Relaxed point defects in LiAl5Sb4Te2 (C2)

Each is one defect in a periodic cell, named by the atoms that it adds and removes. Nearby atoms may have rearranged, and its site needn't be the most stable one. Unless it was free, the lattice is the bulk crystal's, which may come from another functional.

One interstitial Sb atom (Al20Li4Sb17Te8, charge +3), loosely relaxed in r2SCAN+rVV10:
49
Lattice="2.7548 6.1627 -8.2706 2.7548 -6.1627 -8.2706 -13.7557 0 0.0052" pbc="T T T"
Al -4.088 -0.064 -15.148
Te -8.825 -1.494 -14.425
Te -2.048 1.525 -14.386
Al 0.079 0.011 -13.794
Sb 2.124 1.549 -13.056
Sb -4.77 -1.507 -13.023
Al -2.67 -3.019 -12.37
Al -9.541 0.038 -12.375
Al -2.714 3.098 -12.346
Sb -0.647 -1.418 -11.682
Sb -7.517 1.576 -11.583
Al 1.384 -2.992 -11.093
Al -5.429 0.032 -10.962
Al 1.287 2.947 -10.984
Te -10.222 -1.55 -10.36
Te -10.21 4.46 -10.403
Te -3.412 -4.594 -10.343
Te -3.358 1.576 -10.296
Al -7.966 -2.89 -9.597
Sb -10.516 -5.108 -9.454
Al -1.232 0.106 -9.539
Al -7.998 3.081 -9.409
Sb 0.564 -4.378 -8.926
Sb -5.945 -1.415 -8.854
Sb -5.996 4.674 -8.893
Sb 0.826 1.594 -8.808
Li 1.076 5.03 -8.684
Li -10.91 -0.029 -8.294
Li -4.082 -3.162 -8.197
Li -4.013 3.067 -8.177
Sb -2.074 -1.53 -7.631
Sb -1.974 4.682 -7.567
Sb -8.957 1.551 -7.523
Sb -8.724 -4.384 -7.449
Al -6.879 0.081 -6.887
Al 0.019 3.115 -6.791
Al -0.022 -2.912 -6.732
Te -11.608 -1.489 -6.155
Te -4.752 1.547 -6.107
Al -2.682 -0.044 -5.553
Al -9.517 3.071 -5.483
Al -9.619 -3.041 -5.335
Sb -7.507 -1.512 -4.81
Sb -0.682 1.529 -4.79
Al -12.299 0.082 -4.107
Sb -3.373 -1.515 -3.449
Sb -10.227 1.601 -3.384
Al -8.235 -0.029 -2.732
Al -4.156 0 -1.397

One interstitial Sb atom (Al20Li4Sb17Te8, charge -1), relaxed in r2SCAN+rVV10:
49
Lattice="2.7548 6.1627 -8.2706 2.7548 -6.1627 -8.2706 -13.7557 0 0.0052" pbc="T T T"
Li 5.098 0.568 -15.744
Al -4.156 -0.056 -15.31
Te -2.049 1.436 -14.552
Al 0.072 -0.112 -13.94
Sb -4.728 -1.615 -13.197
Sb 1.995 1.491 -13.088
Al -9.62 -0.018 -12.377
Sb -0.622 -1.541 -11.806
Sb -7.442 1.456 -11.757
Al 1.383 -3.145 -11.112
Al -5.457 -0.167 -11.118
Sb -9.803 3.899 -11.069
Al 1.355 3.147 -10.968
Te -3.375 1.403 -10.48
Te -10.268 -1.65 -10.389
Al -8.115 -3.108 -9.648
Al -1.212 -0.025 -9.639
Al -7.896 3.018 -9.539
Sb 0.402 -4.288 -8.971
Sb -6.07 -1.582 -8.99
Sb 0.785 1.548 -8.975
Sb -5.9 4.604 -8.956
Li -4.058 -3.202 -8.361
Li -10.921 0.001 -8.447
Li -3.993 2.891 -8.348
Sb -8.942 -4.678 -7.695
Sb -2.046 4.554 -7.709
Sb -2.149 -1.506 -7.634
Sb -8.909 1.497 -7.646
Al -6.896 -0.05 -6.986
Al -0.018 3.062 -6.968
Al -0.115 -2.944 -6.778
Te -11.583 -1.569 -6.423
Te -4.785 1.474 -6.219
Te -11.652 4.49 -6.055
Al -9.565 -3.19 -5.621
Al -2.699 -0.045 -5.551
Al -9.501 2.956 -5.549
Sb -7.572 -1.599 -4.901
Sb -0.625 1.481 -4.876
Al -5.533 -3.165 -4.262
Al -12.278 -0.102 -4.24
Al -5.431 3.036 -4.175
Sb -3.499 -1.632 -3.579
Sb -10.26 1.492 -3.479
Al -8.249 -0.095 -2.813
Te -6.147 1.431 -2.187
Te -0.653 -0.54 -1.533
Al -3.964 -0.087 -1.429

One interstitial Sb atom (Al20Li4Sb17Te8, charge -3), loosely relaxed in r2SCAN+rVV10:
49
Lattice="2.7548 6.1627 -8.2706 2.7548 -6.1627 -8.2706 -13.7557 0 0.0052" pbc="T T T"
Li -8.266 -0.042 -16.362
Al -4.154 0.182 -15.152
Te -2.013 1.594 -14.341
Te -8.617 -1.598 -14.181
Al 0.319 -0.138 -14.133
Sb 2.126 1.612 -13.168
Sb -4.731 -1.415 -13.08
Al -2.675 -2.958 -12.519
Al -9.522 0.077 -12.397
Sb -0.488 -1.565 -12.015
Sb -7.523 1.631 -11.563
Al 1.499 -3.112 -11.161
Al 1.247 3.061 -11.106
Al -5.512 -0.014 -10.956
Te -3.238 -4.459 -10.461
Te -3.338 1.457 -10.431
Te -10.253 -1.47 -10.34
Te 3.349 4.55 -10.25
Al -1.142 -0.119 -9.846
Al -8.144 -2.969 -9.535
Al -8.304 3.116 -9.457
Sb 0.678 1.549 -9.05
Sb 0.904 -4.459 -9.007
Sb -6.069 -1.501 -8.851
Sb -6.261 4.609 -8.788
Li -4.254 2.749 -8.305
Sb -3.124 5.098 -8.265
Li -4.042 -3.153 -8.238
Li 2.641 -0.02 -8.207
Sb -2.016 -1.485 -7.71
Sb -8.996 -4.508 -7.545
Sb -9.052 1.518 -7.475
Al -1.399 2.394 -7.452
Sb -0.353 4.814 -7.235
Al 0.017 -2.993 -6.989
Al -7.008 -0.02 -6.856
Te -4.914 1.456 -6.147
Te -11.635 -1.534 -6.024
Al -2.46 0.29 -5.801
Al -9.549 -3.082 -5.401
Al -9.389 2.988 -5.32
Sb -0.335 1.589 -4.878
Sb -7.566 -1.48 -4.67
Al -5.424 -2.956 -4.092
Al -12.278 -0.013 -3.904
Sb -3.329 -1.341 -3.621
Sb -10.156 1.52 -3.234
Al -8.087 0.005 -2.49
Al -3.828 0.017 -1.33

One interstitial Sb atom (Al20Li4Sb17Te8, charge +2, atomic moments summing to 0.5 μB), loosely relaxed in r2SCAN+rVV10:
49
Lattice="2.7548 6.1627 -8.2706 2.7548 -6.1627 -8.2706 -13.7557 0 0.0052" pbc="T T T"
Sb 5.161 0.663 -15.517
Al -4.2 0.045 -15.182
Te -2.114 1.58 -14.415
Al -0.003 0.051 -13.768
Sb -4.83 -1.442 -13.05
Sb 2.012 1.669 -13.146
Al 4.199 0.25 -12.635
Al -2.747 -2.99 -12.386
Sb -0.673 -1.46 -11.692
Sb -7.517 1.655 -11.67
Al 1.48 -2.931 -11.128
Al -5.546 0.024 -10.953
Al 1.359 3.138 -11.042
Te 3.452 -1.318 -10.408
Te -3.453 1.584 -10.359
Te -3.382 -4.565 -10.333
Al -8.213 -2.834 -9.752
Al -1.335 0.104 -9.618
Al -8.162 3.248 -9.608
Sb 0.611 -4.278 -9.018
Sb 0.729 1.614 -8.973
Sb -6.111 -1.493 -8.893
Sb -6.086 4.668 -8.847
Li -4.108 -3.098 -8.229
Li 2.734 0.028 -8.211
Li -4.069 3.072 -8.234
Li -11.037 3.48 -8.134
Sb -8.836 -4.3 -7.59
Sb -2.204 -1.367 -7.614
Sb -8.957 1.616 -7.647
Sb -2.137 4.775 -7.592
Al -0.255 3.067 -6.993
Al -0.174 -2.84 -6.895
Al -6.917 0.094 -6.941
Te -11.704 -1.503 -6.131
Te -4.836 1.603 -6.146
Te -11.863 4.094 -5.654
Al -2.808 0.005 -5.474
Al -9.563 -2.952 -5.414
Al -9.427 2.943 -5.434
Sb -7.542 -1.377 -4.787
Sb -0.766 1.557 -4.84
Al -12.359 0.138 -4.162
Al -5.539 -3.002 -4.109
Sb -3.458 -1.491 -3.408
Sb -10.242 1.543 -3.339
Al -8.22 -0.002 -2.619
Te 0.684 -1.41 -2.114
Al -4.043 0.068 -1.328

One interstitial Sb atom (Al20Li4Sb17Te8, charge -2, atomic moments summing to 0.4 μB), loosely relaxed in r2SCAN+rVV10:
49
Lattice="2.7548 6.1627 -8.2706 2.7548 -6.1627 -8.2706 -13.7557 0 0.0052" pbc="T T T"
Li 5.456 -0.026 -16.397
Al -4.139 0.154 -15.178
Te -1.988 1.579 -14.386
Te -8.514 -1.538 -14.182
Al 0.297 -0.118 -14.029
Sb -4.677 -1.468 -13.104
Sb 2.133 1.64 -13.133
Al -2.632 -3.008 -12.467
Al -9.503 0.096 -12.403
Sb -0.527 -1.515 -11.914
Sb -7.501 1.652 -11.597
Al 1.475 -3.052 -11.161
Al -5.517 -0.041 -11.014
Al 1.321 3.064 -11.045
Te -3.36 1.436 -10.455
Te -3.297 -4.536 -10.431
Te -10.25 -1.468 -10.368
Te 3.381 4.64 -10.299
Al -1.166 -0.058 -9.751
Al -8.143 -2.973 -9.552
Al -8.273 3.162 -9.513
Sb 0.885 -4.432 -9.033
Sb 0.712 1.57 -8.984
Sb -6.061 -1.504 -8.901
Sb -6.212 4.624 -8.838
Li -4.333 2.681 -8.354
Li -4.049 -3.127 -8.263
Li 2.697 -0.02 -8.221
Sb -3.057 4.947 -8.118
Sb -2.051 -1.473 -7.659
Sb -8.988 -4.536 -7.584
Sb -8.995 1.546 -7.537
Al -1.255 2.609 -7.468
Sb -0.247 4.974 -7.13
Al -0.001 -2.989 -6.993
Al -6.942 0.013 -6.915
Te -11.639 -1.536 -6.085
Te -4.793 1.423 -6.117
Al -9.546 -3.088 -5.457
Al -2.585 -0.038 -5.498
Al -9.351 2.97 -5.361
Sb -0.569 1.588 -4.945
Sb -7.561 -1.473 -4.757
Al -5.482 -3.017 -4.133
Al -12.349 0.045 -4.054
Sb -3.421 -1.482 -3.414
Sb -10.229 1.538 -3.302
Al -8.176 -0.009 -2.601
Al -3.886 0.048 -1.241

One interstitial Al atom (Al21Li4Sb16Te8, charge +3), relaxed in r2SCAN+rVV10:
49
Lattice="2.7548 6.1627 -8.2706 2.7548 -6.1627 -8.2706 -13.7557 0 0.0052" pbc="T T T"
Al -4.229 0.036 -15.25
Al 2.838 0.073 -15.254
Te -2.087 1.513 -14.432
Te -8.959 -1.607 -14.336
Al -0.07 -0.018 -13.672
Sb -4.779 -1.484 -13.114
Sb 2.04 1.565 -13.062
Al -2.747 -3.059 -12.429
Al -9.579 0.036 -12.252
Sb -7.504 1.571 -11.672
Sb -0.662 -1.585 -11.626
Al 1.489 -3.062 -11.133
Al -5.541 -0.089 -10.986
Al 1.356 3.159 -10.905
Te -3.43 1.491 -10.39
Te -10.244 4.593 -10.361
Te -10.275 -1.567 -10.278
Al -8.112 -3.062 -9.556
Al -1.307 0.06 -9.585
Al -8.077 3.128 -9.559
Sb 0.61 -4.474 -8.996
Sb -6.078 -1.544 -8.889
Sb 0.789 1.531 -8.947
Sb -6.05 4.685 -8.923
Li -4.114 -3.189 -8.259
Li -4.103 2.988 -8.297
Li 2.722 6.1 -8.308
Li -11.014 -0.078 -8.183
Sb -9.004 1.545 -7.671
Sb -9.041 -4.621 -7.638
Sb -2.205 -1.482 -7.634
Sb -2.047 4.757 -7.583
Al -6.957 0.034 -6.973
Al -0.138 -2.894 -6.91
Al -0.065 2.991 -6.935
Te -4.828 1.537 -6.178
Te -11.674 -1.626 -6.126
Al -9.544 -3.171 -5.527
Al -2.781 -0.035 -5.538
Al -9.375 2.93 -5.515
Sb -7.574 -1.522 -4.873
Sb -0.704 1.468 -4.841
Al -5.545 -3.08 -4.137
Al -12.341 -0.003 -4.139
Sb -3.449 -1.549 -3.465
Sb -10.324 1.587 -3.444
Al -8.333 -0.065 -2.798
Te -6.277 1.546 -2.154
Al -4.172 0.1 -1.505

Te in place of one Li atom (Al20Li3Sb16Te9, charge +1), loosely relaxed in r2SCAN+rVV10:
48
Lattice="2.7548 6.1627 -8.2706 2.7548 -6.1627 -8.2706 -13.7557 0 0.0052" pbc="T T T"
Al -4.213 -0.059 -15.24
Te -2.114 1.485 -14.463
Al 0.017 -0.042 -13.829
Sb 2.041 1.549 -13.17
Sb -4.84 -1.557 -13.107
Al 4.18 0.059 -12.593
Sb -0.681 -1.534 -11.742
Sb -7.535 1.54 -11.713
Al 1.476 -3.015 -11.211
Al -5.534 -0.066 -11.017
Al 1.407 3.016 -11.045
Te 3.446 -1.436 -10.4
Te -3.437 1.484 -10.403
Al -8.171 -2.923 -9.827
Al -1.287 0.032 -9.631
Al -8.201 3.129 -9.638
Sb 0.57 -4.261 -9.056
Sb 0.778 1.516 -8.991
Sb -6.091 -1.569 -8.941
Sb -6.105 4.564 -8.909
Li -4.093 -3.179 -8.272
Li -4.07 2.985 -8.275
Li 2.738 -0.072 -8.219
Sb -8.985 1.523 -7.688
Sb -8.772 -4.283 -7.594
Sb -2.194 -1.452 -7.633
Sb -2.104 4.654 -7.636
Te 2.509 -5.599 -7.544
Al -6.95 0.02 -6.992
Al -0.151 3 -7.037
Al -0.167 -2.911 -6.88
Te -4.829 1.498 -6.179
Te -11.697 -1.585 -6.147
Te -11.815 4.101 -5.802
Al -2.778 -0.067 -5.495
Al -9.484 2.878 -5.527
Al -9.57 -3.024 -5.412
Sb -0.713 1.472 -4.893
Sb -7.527 -1.458 -4.809
Al -5.496 3.078 -4.162
Al -5.518 -3.086 -4.143
Al -12.378 -0.027 -4.112
Sb -3.413 -1.599 -3.441
Sb -10.251 1.456 -3.418
Al -8.226 -0.07 -2.657
Te 0.677 -1.556 -2.088
Te -6.109 1.5 -2.094
Al -3.998 -0.035 -1.36

Te in place of one Li atom (Al20Li3Sb16Te9, charge +3), relaxed in r2SCAN+rVV10:
48
Lattice="2.7548 6.1627 -8.2706 2.7548 -6.1627 -8.2706 -13.7557 0 0.0052" pbc="T T T"
Al -4.151 -0.043 -15.178
Te -2.088 1.509 -14.421
Te -9.042 -1.726 -14.091
Al 0.004 -0.056 -13.787
Sb -4.789 -1.538 -13.074
Sb 2.027 1.54 -13.102
Al -2.783 3.07 -12.385
Al -9.664 0.099 -12.261
Sb -0.672 -1.531 -11.68
Sb -7.525 1.521 -11.619
Al 1.423 -3.071 -11.169
Al -5.493 -0.088 -10.973
Al 1.257 3.017 -11.035
Te -3.42 1.49 -10.354
Te 3.409 -1.547 -10.307
Al -8.158 -2.955 -9.738
Al -1.262 0.058 -9.585
Al -8.091 3.128 -9.543
Sb 0.601 -4.395 -8.993
Sb -6.12 -1.55 -8.879
Sb 0.782 1.585 -8.916
Sb -6.083 4.678 -8.93
Te -10.999 -6.155 -8.258
Li -4.122 -3.181 -8.262
Li 2.755 -0.009 -8.267
Li -4.127 2.995 -8.269
Sb -2.125 -1.542 -7.661
Sb -9.023 1.585 -7.634
Sb -2.166 4.676 -7.616
Sb -8.844 -4.393 -7.545
Al -6.983 0.056 -6.961
Al -0.16 3.124 -7.009
Al -0.092 -2.956 -6.806
Te -11.656 -1.557 -6.23
Te -4.829 1.488 -6.183
Al -2.751 -0.083 -5.566
Al -9.497 3.012 -5.511
Al -9.662 -3.07 -5.365
Sb -7.572 -1.524 -4.858
Sb -0.717 1.526 -4.925
Al 1.417 0.096 -4.279
Al -5.465 3.07 -4.154
Sb -3.459 -1.537 -3.468
Sb -10.275 1.542 -3.445
Al -8.248 -0.047 -2.752
Te 0.794 -1.722 -2.449
Te -6.161 1.52 -2.112
Al -4.097 -0.04 -1.365

Te in place of one Li atom (Al20Li3Sb16Te9, charge -1), loosely relaxed in r2SCAN+rVV10:
48
Lattice="2.7548 6.1627 -8.2706 2.7548 -6.1627 -8.2706 -13.7557 0 0.0052" pbc="T T T"
Al -4.365 0.052 -15.188
Te -8.905 -1.473 -14.412
Te -2.175 1.493 -14.418
Al 0.014 0.017 -13.847
Sb -4.83 -1.628 -13.117
Sb 1.972 1.609 -12.996
Al 4.115 0.038 -12.357
Al -2.826 3.052 -12.376
Sb -0.714 -1.447 -11.742
Sb -7.416 1.421 -11.645
Al 1.306 -3.04 -11.132
Al -5.465 -0.219 -10.984
Te -9.702 3.725 -10.977
Al 1.346 3.333 -10.87
Te 3.425 -1.595 -10.362
Te -3.447 1.451 -10.331
Al -1.228 0.088 -9.568
Al -8.225 -3.094 -9.455
Al -7.825 2.905 -9.361
Sb 0.505 -4.395 -9.014
Sb 0.784 1.674 -8.918
Sb -6.165 -1.564 -8.834
Sb -6.013 4.707 -8.793
Li 2.728 -0.026 -8.33
Li -4.12 -3.135 -8.208
Li -4.057 3.015 -8.226
Sb -9.234 -4.663 -7.574
Sb -2.071 -1.533 -7.63
Sb -2.096 4.688 -7.629
Sb -9.014 1.501 -7.487
Al -0.017 3.223 -6.936
Al -0.011 -2.984 -6.771
Al -6.989 -0.028 -6.841
Te -11.695 -1.436 -6.158
Te -4.833 1.475 -6.165
Al -2.716 -0.045 -5.553
Al -9.678 -3.127 -5.495
Al -9.699 3.004 -5.425
Sb -0.728 1.611 -4.917
Sb -7.641 -1.581 -4.757
Al -5.488 3.078 -4.147
Al 1.14 0.018 -3.807
Sb -3.542 -1.523 -3.489
Sb -10.437 1.526 -3.323
Al -8.396 -0.062 -2.711
Te -6.295 1.544 -2.119
Te -0.441 -0.354 -1.461
Al -4.174 0.051 -1.401

Te in place of one Li atom (Al20Li3Sb16Te9, charge -3), relaxed in r2SCAN+rVV10:
48
Lattice="2.7548 6.1627 -8.2706 2.7548 -6.1627 -8.2706 -13.7557 0 0.0052" pbc="T T T"
Al -4.248 0.148 -15.22
Te -2.088 1.501 -14.327
Te -8.919 -1.362 -14.135
Al 0.111 0.015 -13.667
Sb -4.719 -1.502 -13.144
Sb 2.097 1.677 -12.976
Al -9.622 0.116 -12.128
Sb -0.7 -1.576 -11.667
Sb -7.426 1.545 -11.633
Al 1.315 -3.189 -10.967
Al -5.548 -0.181 -11.02
Al 0.931 2.881 -10.903
Te -3.536 1.454 -10.354
Te 3.378 -1.579 -10.258
Al -8.258 -3.081 -9.481
Al -1.576 -0.234 -9.499
Al -7.865 3.253 -9.548
Te 1.833 4.595 -9.194
Sb -6.21 -1.534 -8.85
Sb 0.365 1.314 -8.881
Sb -5.902 4.822 -8.851
Sb 0.884 -4.416 -8.701
Li 2.733 0.248 -8.47
Li -4.283 -3.317 -8.327
Li -4.059 3.023 -8.234
Sb -9.23 -4.771 -7.671
Sb -9.006 1.768 -7.64
Sb -2.146 4.674 -7.477
Sb -2.407 -1.652 -7.442
Al 0.132 3.369 -7.186
Al -0.144 -2.862 -6.878
Al -7.065 0.089 -6.932
Te 2.09 -1.365 -6.461
Te -4.852 1.485 -6.175
Al -9.771 -3.149 -5.616
Al -9.581 3.207 -5.492
Al -2.719 -0.016 -5.423
Sb -7.779 -1.513 -4.874
Sb -0.671 1.663 -4.91
Al -12.248 0.211 -4.309
Al -5.714 -3.039 -4.143
Al -5.509 3.041 -4.119
Sb -3.678 -1.543 -3.439
Sb -10.257 1.722 -3.424
Te -12.251 -1.953 -3.002
Al -8.268 0.079 -2.762
Te -6.075 1.443 -2.137
Al -3.381 -0.324 -1.033

Te in place of one Li atom (Al20Li3Sb16Te9, charge +2, atomic moments summing to 0.5 μB), loosely relaxed in r2SCAN+rVV10:
48
Lattice="2.7548 6.1627 -8.2706 2.7548 -6.1627 -8.2706 -13.7557 0 0.0052" pbc="T T T"
Al -4.163 -0.1 -15.212
Te -2.093 1.465 -14.451
Al 0.036 -0.056 -13.812
Sb -4.839 -1.566 -13.088
Sb 2.054 1.543 -13.15
Al 4.149 0.032 -12.48
Al -2.754 3.066 -12.416
Sb -0.681 -1.552 -11.731
Sb -7.542 1.529 -11.691
Al 1.47 -3.039 -11.225
Al -5.529 -0.068 -11
Al 1.406 3.033 -11.034
Te 3.445 -1.492 -10.371
Te -3.431 1.483 -10.4
Te 3.396 4.654 -10.285
Al -8.14 -2.935 -9.833
Al -1.291 0.025 -9.633
Al -8.227 3.141 -9.63
Sb 0.525 -4.301 -9.085
Sb 0.781 1.503 -9.004
Sb -6.074 -1.58 -8.921
Sb -6.126 4.583 -8.947
Li -4.09 -3.214 -8.27
Li -4.092 3 -8.299
Li 2.731 -0.079 -8.208
Sb -8.988 1.509 -7.698
Sb -8.708 -4.303 -7.591
Sb -2.2 -1.471 -7.648
Sb -2.115 4.64 -7.627
Te -11.275 -5.391 -7.4
Al -0.148 3.001 -7.068
Al -6.947 0.017 -6.988
Al -0.164 -2.921 -6.871
Te -4.827 1.505 -6.207
Te -11.705 -1.58 -6.122
Te 1.991 4.253 -5.973
Al -9.479 2.891 -5.558
Al -2.765 -0.048 -5.532
Al -9.586 -3.039 -5.402
Sb -0.679 1.482 -4.912
Sb -7.525 -1.48 -4.822
Al -5.491 3.064 -4.174
Al 1.362 -0.037 -4.088
Sb -3.399 -1.595 -3.479
Sb -10.277 1.474 -3.453
Al -8.235 -0.054 -2.698
Te -6.113 1.493 -2.109
Al -4.044 -0.09 -1.384

Te in place of one Li atom (Al20Li3Sb16Te9, charge -2, atomic moments summing to 0.4 μB), relaxed in r2SCAN+rVV10:
48
Lattice="2.7548 6.1627 -8.2706 2.7548 -6.1627 -8.2706 -13.7557 0 0.0052" pbc="T T T"
Al -4.292 0.072 -15.254
Te -8.933 -1.468 -14.376
Te -2.146 1.486 -14.381
Al 0.045 0.022 -13.704
Sb -4.759 -1.561 -13.148
Sb 2.001 1.672 -12.924
Al -2.727 -3.075 -12.364
Al -2.977 3.051 -12.413
Al -9.635 0.056 -12.334
Sb -7.418 1.441 -11.702
Sb -0.684 -1.503 -11.627
Al -5.504 -0.224 -11.007
Al 1.306 -3.127 -10.906
Al 1.072 3.169 -10.844
Te 3.438 -1.583 -10.365
Te -3.507 1.445 -10.333
Al -8.235 -3.101 -9.494
Al -1.359 -0.001 -9.472
Al -7.793 3.061 -9.518
Sb -5.909 4.735 -8.851
Sb -6.18 -1.575 -8.849
Sb 0.611 1.585 -8.815
Sb 0.647 -4.386 -8.7
Li 2.786 0.136 -8.467
Li -4.187 -3.228 -8.252
Li -4.005 3.016 -8.2
Sb -9.244 -4.779 -7.703
Sb -8.96 1.641 -7.61
Sb -2.293 -1.52 -7.505
Sb -2.085 4.697 -7.499
Al -6.996 0.032 -6.903
Al -0.066 3.168 -6.792
Al -0.17 -2.848 -6.729
Te 2.101 -1.421 -6.408
Te -4.836 1.508 -6.132
Al -9.728 -3.195 -5.632
Al -9.611 3.111 -5.508
Al -2.77 -0.052 -5.399
Sb -7.749 -1.57 -4.875
Sb -0.706 1.539 -4.726
Al -12.248 0.067 -4.223
Sb -3.736 -1.579 -3.441
Sb -10.268 1.639 -3.404
Te -12.291 -2.166 -2.912
Al -8.288 -0.02 -2.762
Te -6.145 1.485 -2.098
Te -0.785 -0.807 -1.455
Al -3.873 -0.021 -1.237

Te in place of one Al atom (Al19Li4Sb16Te9, charge +3), relaxed in r2SCAN+rVV10:
48
Lattice="2.7548 6.1627 -8.2706 2.7548 -6.1627 -8.2706 -13.7557 0 0.0052" pbc="T T T"
Te -4.312 0.101 -15.189
Te -8.962 -1.639 -14.331
Al 0.14 -0.044 -13.765
Sb 2.117 1.599 -13.128
Sb -4.853 -1.657 -12.955
Al -9.594 0.081 -12.42
Sb -0.679 -1.464 -11.685
Sb -7.528 1.591 -11.709
Al 1.401 -2.997 -11.107
Al 1.346 2.973 -11.012
Al -5.589 -0.028 -10.933
Te 3.414 -1.427 -10.411
Te -3.474 1.508 -10.353
Al -8.334 -2.995 -9.65
Al -1.323 0.053 -9.551
Al -8.216 3.107 -9.598
Sb -6.043 4.567 -8.983
Sb 0.989 -4.329 -8.866
Sb -6.203 -1.614 -8.898
Sb 0.734 1.555 -8.893
Li -4.13 -3.172 -8.403
Li 2.742 -0.011 -8.269
Li 2.394 5.701 -8.35
Li -3.975 3.026 -8.193
Sb -9.679 -4.572 -7.856
Sb -2.168 -1.554 -7.604
Sb -8.981 1.546 -7.635
Sb -2.043 4.721 -7.62
Al -6.939 0.037 -6.955
Al -0.05 -2.916 -6.862
Al -0.097 3.095 -6.925
Te -4.777 1.467 -6.195
Te -4.617 -4.514 -6.127
Te -11.701 -1.442 -6.134
Al -9.711 -3.105 -5.57
Al -9.631 2.966 -5.557
Al -2.688 -0.072 -5.503
Sb -7.596 -1.586 -4.897
Sb -0.704 1.558 -4.823
Al -5.368 3.041 -4.162
Al -5.503 -3.03 -4.064
Al -12.371 0.078 -4.09
Sb -3.373 -1.532 -3.405
Sb -10.276 1.573 -3.38
Al -8.216 -0.009 -2.795
Te 0.703 -1.608 -2.157
Te -6.029 1.466 -2.136
Al -3.797 0.027 -1.268

Sb in place of one Li atom (Al20Li3Sb17Te8, charge +4), loosely relaxed in r2SCAN+rVV10:
48
Lattice="2.7548 6.1627 -8.2706 2.7548 -6.1627 -8.2706 -13.7557 0 0.0052" pbc="T T T"
Al -4.097 -0.056 -15.147
Te -2.054 1.491 -14.394
Al 0.033 -0.066 -13.762
Sb -4.787 -1.528 -13.054
Sb 2.034 1.57 -13.091
Al -9.632 0.125 -12.354
Al -2.776 3.057 -12.376
Sb -0.69 -1.549 -11.672
Sb -7.534 1.543 -11.604
Al 1.422 -3.07 -11.187
Al 1.207 3.003 -10.995
Al -5.504 -0.076 -10.95
Te 3.458 -1.558 -10.42
Te -3.431 1.5 -10.34
Al -8.123 -2.946 -9.736
Al -1.297 0.042 -9.591
Al -8.089 3.1 -9.475
Sb 0.541 -4.397 -9.019
Sb -6.074 -1.563 -8.858
Sb 0.791 1.505 -8.919
Sb -6.095 4.681 -8.927
Sb -10.999 -6.002 -8.264
Li -4.126 -3.248 -8.263
Li -10.999 -0.113 -8.265
Li -4.122 3.019 -8.264
Sb -2.174 -1.562 -7.682
Sb -9.034 1.51 -7.626
Sb -2.147 4.685 -7.615
Sb -8.781 -4.396 -7.526
Al -0.157 3.096 -7.073
Al -6.952 0.042 -6.952
Al -0.125 -2.949 -6.811
Te -4.819 1.496 -6.194
Te -11.704 -1.569 -6.12
Te -11.698 4.56 -6.113
Al -2.74 -0.076 -5.591
Al -9.454 3.003 -5.547
Al -9.662 -3.072 -5.353
Sb -7.556 -1.545 -4.865
Sb -0.709 1.543 -4.938
Al 1.386 0.121 -4.189
Al -5.473 3.057 -4.161
Sb -3.46 -1.528 -3.486
Sb -10.282 1.569 -3.453
Al -8.277 -0.061 -2.777
Te 0.693 -1.603 -2.163
Te -6.195 1.501 -2.138
Al -4.149 -0.051 -1.397

Sb in place of one Li atom (Al20Li3Sb17Te8, charge -2), loosely relaxed in r2SCAN+rVV10:
48
Lattice="2.7548 6.1627 -8.2706 2.7548 -6.1627 -8.2706 -13.7557 0 0.0052" pbc="T T T"
Al -4.142 0.113 -15.159
Sb -7.998 -0.45 -15.082
Al 0.137 -0.02 -13.839
Sb 2.19 1.54 -13.186
Sb -4.699 -1.486 -13.07
Al -9.343 0.025 -12.784
Sb -0.595 -1.565 -11.797
Sb -7.541 1.675 -11.617
Al 1.436 3.025 -11.094
Al 1.453 -3.099 -11.038
Al -5.557 0.002 -11.022
Te -10.262 -1.412 -10.408
Te -3.432 1.495 -10.368
Al -8.203 -2.959 -9.717
Al -1.276 -0.026 -9.717
Al -8.223 3.26 -9.584
Sb 0.988 -4.634 -8.954
Sb 0.733 1.503 -9.048
Sb -6.15 -1.477 -8.929
Sb -6.165 4.76 -8.924
Li -4.141 -3.122 -8.337
Li -4.232 3.052 -8.322
Li -10.963 -0.001 -8.239
Sb -2.273 4.739 -7.761
Sb -2.083 -1.567 -7.712
Sb -8.872 -4.427 -7.586
Sb -9.035 1.717 -7.598
Al -0.534 2.854 -7.177
Al -0.016 -3.077 -7.051
Al -7.033 0.11 -6.987
Te -11.68 -1.553 -6.173
Te -4.814 1.467 -6.212
Te -4.742 -4.582 -6.148
Al -9.645 3.456 -5.699
Al -2.831 -0.244 -5.558
Te 1.312 3.651 -5.599
Al -9.569 -3.053 -5.454
Sb -0.904 1.385 -4.867
Sb -7.561 -1.437 -4.824
Al 1.379 0.087 -4.178
Al -5.416 3.098 -4.178
Al -5.543 -3.063 -4.111
Sb -10.244 1.697 -3.568
Sb -3.449 -1.621 -3.404
Al -8.3 0.065 -2.738
Te 0.651 -1.443 -2.114
Te -6.088 1.526 -2.147
Al -3.895 0.086 -1.349
